Relaxed structures: I-42d CuBS2(103) on P42/mnm SnO2(101)

2 cells of CuBS2(103) on 3 of SnO2(101), with [010] along [010]; the film is strained by −1.4% and −4.5% in the plane and +2.6% along its normal. The learned potential PET-MAD placed the film on the substrate, for up to three pairs of terminations. DFT then relaxed up to 6 Å on each side of the interface, with the rest of the substrate held and the rest of the film rigid, and the same atoms of each slab alone.

The strained slab of I-42d CuBS2(103) alone (28 B, 28 Cu and 56 S atoms), relaxed in r2SCAN+rVV10:
112
Lattice="4.7519 0 0 0 17.195 0 0 0 32" pbc="T T F"
S 0.341 1.765 6.848
S 2.718 10.362 6.848
Cu 3.417 0.474 7.006
Cu 1.041 9.072 7.006
S 4.424 5.391 7.207
S 2.047 13.988 7.206
Cu 3.702 3.338 7.602
Cu 1.326 11.935 7.602
S 4.311 8.26 8.286
S 1.935 16.857 8.286
B 3.71 6.519 8.377
B 1.334 15.116 8.376
B 0.919 1.343 8.607
B 3.295 9.941 8.607
S 2.141 2.775 9.092
Cu 0.778 4.637 9.078
S 4.517 11.372 9.092
Cu 3.154 13.235 9.077
S 2.402 6.169 9.659
S 0.026 14.766 9.659
Cu 0.939 7.822 9.984
Cu 3.316 16.419 9.984
S 4.522 1.082 10.149
S 2.146 9.68 10.149
B 3.317 2.51 10.616
B 0.941 11.108 10.616
S 4.323 4.122 10.939
S 1.947 12.72 10.939
B 3.315 5.719 11.309
B 0.939 14.316 11.309
S 4.513 7.155 11.76
S 2.137 15.752 11.76
Cu 0.915 0.404 11.918
Cu 3.291 9.002 11.918
S 2.386 2.027 12.271
S 0.01 10.625 12.272
Cu 0.918 3.645 12.642
Cu 3.294 12.243 12.642
S 2.139 5.492 12.789
S 4.515 14.09 12.789
B 0.946 6.9 13.276
B 3.321 15.497 13.276
S 1.915 8.52 13.6
S 4.291 17.118 13.6
B 3.319 1.545 13.922
B 0.943 10.143 13.922
S 4.514 2.951 14.409
S 2.139 11.548 14.409
Cu 3.289 4.796 14.558
Cu 0.913 13.393 14.558
S 0.007 6.419 14.919
S 2.383 15.017 14.919
Cu 3.294 8.043 15.281
Cu 0.918 16.64 15.281
S 2.139 1.292 15.428
S 4.515 9.89 15.428
B 0.946 2.7 15.915
B 3.321 11.297 15.915
S 1.915 4.32 16.239
S 4.291 12.918 16.239
B 0.943 5.943 16.561
B 3.319 14.54 16.561
S 2.139 7.348 17.049
S 4.514 15.946 17.049
Cu 3.289 0.596 17.197
Cu 0.913 9.194 17.197
S 0.007 2.219 17.558
S 2.383 10.817 17.558
Cu 3.294 3.843 17.92
Cu 0.918 12.441 17.92
S 4.515 5.69 18.067
S 2.139 14.287 18.067
B 3.321 7.098 18.555
B 0.946 15.695 18.555
S 1.915 0.12 18.879
S 4.291 8.718 18.879
B 0.943 1.743 19.201
B 3.319 10.341 19.201
S 2.125 3.171 19.661
S 4.501 11.769 19.661
Cu 0.891 5.007 19.835
Cu 3.267 13.605 19.835
S 2.384 6.602 20.19
S 0.008 15.199 20.19
Cu 0.94 8.242 20.569
Cu 3.316 16.839 20.569
S 4.502 1.514 20.71
S 2.126 10.111 20.71
B 3.281 2.925 21.162
B 0.905 11.523 21.162
S 4.316 4.516 21.54
S 1.94 13.113 21.54
B 3.319 6.092 21.836
B 0.943 14.689 21.836
S 4.433 7.636 22.293
S 2.057 16.233 22.293
Cu 0.805 0.852 22.594
Cu 3.181 9.45 22.594
S 2.375 2.474 22.793
S 4.751 11.071 22.793
B 1.187 7.519 23.297
B 3.563 16.116 23.297
Cu 0.791 4.072 23.397
S 2.156 5.947 23.376
Cu 3.167 12.669 23.397
S 4.532 14.544 23.376
B 3.697 2.086 24.083
B 1.321 10.683 24.083
S 4.221 0.287 24.358
S 1.845 8.884 24.358
S 4.412 3.263 25.146
S 2.036 11.86 25.146

The interface (28 B, 28 Cu, 84 O, 56 S and 42 Sn atoms), relaxed in r2SCAN+rVV10:
238
Lattice="4.7519 0 0 0 17.195 0 0 0 50.4" pbc="T T F"
O 0.876 0.989 6.564
O 1.494 3.852 6.563
O 0.876 6.72 6.564
O 1.494 9.583 6.563
O 0.876 12.452 6.564
O 1.494 15.315 6.563
Sn 2.195 2.227 7.436
Sn 0.182 5.092 7.437
Sn 2.195 7.959 7.436
Sn 0.182 10.824 7.437
Sn 2.195 13.69 7.436
Sn 0.182 16.555 7.437
O 3.286 0.513 8.135
O 3.84 3.379 8.137
O 3.286 6.245 8.135
O 3.84 9.11 8.137
O 3.286 11.977 8.135
O 3.84 14.842 8.137
O 1.455 2.027 9.318
O 0.92 4.892 9.319
O 1.455 7.759 9.318
O 0.92 10.623 9.319
O 1.455 13.49 9.318
O 0.92 16.355 9.319
Sn 2.407 0.357 10.043
Sn 4.72 3.222 10.044
Sn 2.407 6.088 10.043
Sn 4.72 8.953 10.044
Sn 2.407 11.82 10.043
Sn 4.72 14.685 10.044
O 3.825 1.568 10.864
O 3.3 4.433 10.863
O 3.825 7.3 10.864
O 3.3 10.165 10.863
O 3.825 13.031 10.864
O 3.3 15.896 10.863
O 1.452 0.232 11.892
O 0.923 3.098 11.892
O 1.452 5.964 11.892
O 0.923 8.829 11.892
O 1.452 11.695 11.892
O 0.923 14.561 11.892
Sn 0 1.436 12.704
Sn 2.376 4.302 12.704
Sn 0 7.168 12.704
Sn 2.376 10.034 12.704
Sn 0 12.899 12.704
Sn 2.376 15.765 12.704
O 3.3 2.64 13.516
O 3.828 5.506 13.516
O 3.3 8.372 13.516
O 3.828 11.238 13.516
O 3.3 14.104 13.516
O 3.828 16.97 13.516
O 0.923 1.306 14.549
O 1.452 4.172 14.549
O 0.923 7.037 14.549
O 1.452 9.903 14.549
O 0.923 12.769 14.549
O 1.452 15.635 14.549
Sn 2.376 2.51 15.361
Sn 0 5.376 15.361
Sn 2.376 8.242 15.361
Sn 0 11.107 15.361
Sn 2.376 13.973 15.361
Sn 0 16.839 15.361
O 3.3 0.848 16.173
O 3.828 3.714 16.173
O 3.3 6.58 16.173
O 3.828 9.446 16.173
O 3.3 12.312 16.173
O 3.828 15.178 16.173
O 1.452 2.38 17.206
O 0.923 5.246 17.206
O 1.452 8.111 17.206
O 0.923 10.977 17.206
O 1.452 13.843 17.206
O 0.923 16.709 17.206
Sn 2.376 0.718 18.018
Sn 0 3.584 18.018
Sn 2.376 6.45 18.018
Sn 0 9.316 18.018
Sn 2.376 12.181 18.018
Sn 0 15.047 18.018
O 3.828 1.922 18.83
O 3.3 4.788 18.83
O 3.828 7.654 18.83
O 3.3 10.52 18.83
O 3.828 13.386 18.83
O 3.3 16.251 18.83
O 1.461 0.589 19.869
O 0.933 3.447 19.86
O 1.463 6.32 19.869
O 0.933 9.193 19.853
O 1.455 12.058 19.852
O 0.927 14.912 19.855
Sn 0.01 1.781 20.642
Sn 2.358 4.669 20.695
Sn 0.026 7.534 20.653
Sn 2.361 10.411 20.66
Sn 0.035 13.266 20.693
Sn 2.348 16.09 20.685
O 3.807 0.132 21.389
O 3.313 8.74 21.388
O 3.865 11.572 21.405
O 3.317 3.002 21.455
O 3.852 5.857 21.477
O 3.331 14.462 21.481
O 1.388 4.436 22.542
O 0.926 7.488 22.524
O 1.007 13.065 22.536
O 0.805 1.627 22.577
O 1.544 10.273 22.591
O 1.482 15.994 22.57
Sn 2.394 2.685 23.213
Sn 4.566 17.081 23.245
Sn 4.713 5.872 23.342
Sn 2.594 8.593 23.269
Sn 4.664 11.382 23.263
Sn 2.551 14.238 23.393
O 3.222 1.154 24.114
O 3.163 6.926 24.098
O 3.968 9.749 24.157
O 3.47 12.637 24.182
O 3.909 15.53 24.184
O 3.475 4.042 24.322
B 4.184 4.021 25.462
S 0.722 5.317 25.567
S 1.63 14.509 25.746
S 1.823 11.309 26.239
S 4.667 2.5 26.43
B 1.232 13.027 26.643
B 3.69 1.207 27.305
S 2.253 8.416 27.317
Cu 3.255 14.998 27.283
S 4.655 16.843 27.316
B 1.251 9.959 27.412
Cu 1.125 6.469 27.482
S 2.638 4.858 27.879
Cu 3.121 11.785 28.039
S 4.746 13.382 27.987
Cu 1.098 3.295 28.213
S 2.236 1.378 28.392
S 4.497 10.056 28.422
B 3.417 8.48 28.88
B 1.065 17.052 28.858
S 4.426 6.919 29.141
S 2.029 15.454 29.17
B 3.379 5.293 29.512
B 0.969 13.894 29.583
S 4.626 3.884 29.999
S 2.199 12.474 30.003
Cu 1.018 10.603 30.132
Cu 3.411 2.033 30.161
S 0.116 0.376 30.493
S 2.47 8.97 30.514
Cu 0.988 7.358 30.865
Cu 3.37 15.979 30.862
S 2.24 5.541 31.056
S 4.581 14.142 31.076
B 1.048 4.112 31.501
B 3.415 12.696 31.514
S 2.013 2.469 31.836
S 4.389 11.066 31.836
B 1.041 0.846 32.158
B 3.417 9.443 32.158
S 4.613 8.038 32.645
S 2.237 16.635 32.645
Cu 3.388 6.193 32.794
Cu 1.012 14.79 32.794
S 0.105 4.569 33.155
S 2.481 13.167 33.155
Cu 3.392 2.946 33.517
Cu 1.016 11.543 33.517
S 4.614 1.099 33.664
S 2.237 9.697 33.664
B 1.044 8.289 34.152
B 3.42 16.886 34.152
S 2.013 6.668 34.476
S 4.389 15.266 34.476
B 1.041 5.046 34.798
B 3.417 13.643 34.798
S 2.237 3.64 35.285
S 4.613 12.238 35.285
Cu 1.012 1.795 35.433
Cu 3.388 10.393 35.433
S 2.481 0.172 35.794
S 0.105 8.769 35.794
Cu 3.392 7.146 36.157
Cu 1.016 15.743 36.157
S 4.614 5.299 36.303
S 2.237 13.896 36.303
B 3.42 3.891 36.791
B 1.044 12.489 36.791
S 4.389 2.271 37.115
S 2.013 10.868 37.115
B 3.417 0.648 37.437
B 1.041 9.246 37.437
S 2.237 7.84 37.924
S 4.613 16.438 37.924
Cu 1.012 5.995 38.073
Cu 3.388 14.593 38.073
S 2.481 4.372 38.433
S 0.105 12.969 38.433
Cu 1.009 2.751 38.801
Cu 3.385 11.349 38.801
S 2.236 0.904 38.941
S 4.612 9.501 38.941
B 3.416 8.073 39.399
B 1.04 16.67 39.399
S 4.409 6.477 39.772
S 2.033 15.074 39.772
B 3.4 4.867 40.093
B 1.024 13.464 40.093
S 4.611 3.445 40.564
S 2.235 12.042 40.564
Cu 3.405 1.58 40.721
Cu 1.029 10.178 40.721
S 2.49 8.527 41.039
S 0.114 17.124 41.039
S 2.22 5.135 41.608
Cu 0.868 7.01 41.638
S 4.596 13.732 41.608
Cu 3.244 15.608 41.638
B 1.018 3.7 42.109
B 3.394 12.298 42.109
B 1.405 0.282 42.343
B 3.781 8.88 42.343
S 2.019 2.018 42.411
S 4.395 10.615 42.411
Cu 3.784 5.691 43.086
Cu 1.408 14.289 43.086
S 4.492 7.738 43.492
S 2.116 16.335 43.492
Cu 3.535 2.778 43.693
Cu 1.159 11.376 43.693
S 0.405 4.125 43.859
S 2.781 12.723 43.859

The strained slab of I-42d CuBS2(103) alone (28 B, 28 Cu and 56 S atoms), relaxed in r2SCAN+rVV10:
112
Lattice="4.7519 0 0 0 17.195 0 0 0 32" pbc="T T F"
S 4.561 5.653 6.857
S 2.185 14.25 6.857
S 4.312 2.675 7.626
S 1.936 11.273 7.626
B 3.83 4.482 7.917
B 1.453 13.079 7.917
Cu 0.929 6.502 8.615
S 2.267 8.357 8.624
Cu 3.305 15.1 8.615
S 4.643 16.955 8.624
B 3.672 1.325 8.71
B 1.295 9.922 8.71
S 2.482 4.864 9.199
S 0.106 13.462 9.199
Cu 0.907 3.243 9.38
Cu 3.283 11.84 9.38
S 2.165 1.437 9.725
S 4.541 10.034 9.725
B 3.42 8.486 10.172
B 1.044 17.083 10.172
S 4.421 6.909 10.46
S 2.045 15.507 10.46
B 3.38 5.32 10.832
B 1.004 13.917 10.832
S 4.609 3.899 11.276
S 2.232 12.496 11.277
Cu 3.408 2.042 11.444
Cu 1.032 10.64 11.444
S 0.101 0.394 11.809
S 2.477 8.991 11.809
Cu 0.996 7.383 12.166
Cu 3.372 15.981 12.166
S 2.231 5.559 12.346
S 4.607 14.156 12.346
B 1.046 4.128 12.795
B 3.422 12.726 12.795
S 2.016 2.497 13.127
S 4.392 11.095 13.127
B 1.044 0.874 13.449
B 3.42 9.472 13.449
S 4.616 8.066 13.936
S 2.24 16.664 13.936
Cu 3.391 6.221 14.085
Cu 1.015 14.819 14.085
S 0.108 4.598 14.446
S 2.484 13.195 14.446
Cu 3.395 2.974 14.808
Cu 1.019 11.572 14.808
S 4.617 1.127 14.955
S 2.24 9.725 14.955
B 1.047 8.317 15.443
B 3.423 16.915 15.443
S 2.016 6.697 15.767
S 4.392 15.294 15.767
B 1.044 5.074 16.089
B 3.42 13.672 16.089
S 2.24 3.669 16.576
S 4.616 12.266 16.576
Cu 1.015 1.824 16.724
Cu 3.391 10.421 16.724
S 2.484 0.2 17.085
S 0.108 8.798 17.085
Cu 3.395 7.174 17.448
Cu 1.019 15.772 17.448
S 4.617 5.327 17.594
S 2.24 13.925 17.594
B 3.423 3.92 18.082
B 1.047 12.517 18.082
S 4.392 2.299 18.406
S 2.016 10.897 18.406
B 3.42 0.677 18.728
B 1.044 9.274 18.728
S 2.24 7.869 19.215
S 4.616 16.466 19.215
Cu 1.015 6.024 19.363
Cu 3.391 14.621 19.363
S 2.484 4.4 19.724
S 0.108 12.998 19.724
Cu 1.012 2.78 20.091
Cu 3.388 11.377 20.091
S 2.239 0.932 20.232
S 4.615 9.53 20.232
B 3.419 8.101 20.689
B 1.043 16.699 20.689
S 4.412 6.505 21.063
S 2.036 15.103 21.063
B 3.403 4.895 21.383
B 1.027 13.493 21.383
S 4.614 3.473 21.855
S 2.238 12.071 21.855
Cu 3.408 1.609 22.011
Cu 1.032 10.206 22.011
S 2.493 8.555 22.33
S 0.117 17.153 22.33
S 2.223 5.163 22.899
Cu 0.871 7.039 22.929
S 4.599 13.761 22.899
Cu 3.247 15.636 22.929
B 1.021 3.729 23.399
B 3.397 12.326 23.399
B 1.408 0.311 23.634
B 3.784 8.908 23.634
S 2.022 2.046 23.702
S 4.398 10.644 23.702
Cu 3.787 5.72 24.377
Cu 1.411 14.317 24.377
S 4.495 7.766 24.783
S 2.119 16.364 24.783
Cu 3.538 2.807 24.983
Cu 1.163 11.404 24.983
S 0.408 4.154 25.149
S 2.784 12.752 25.149
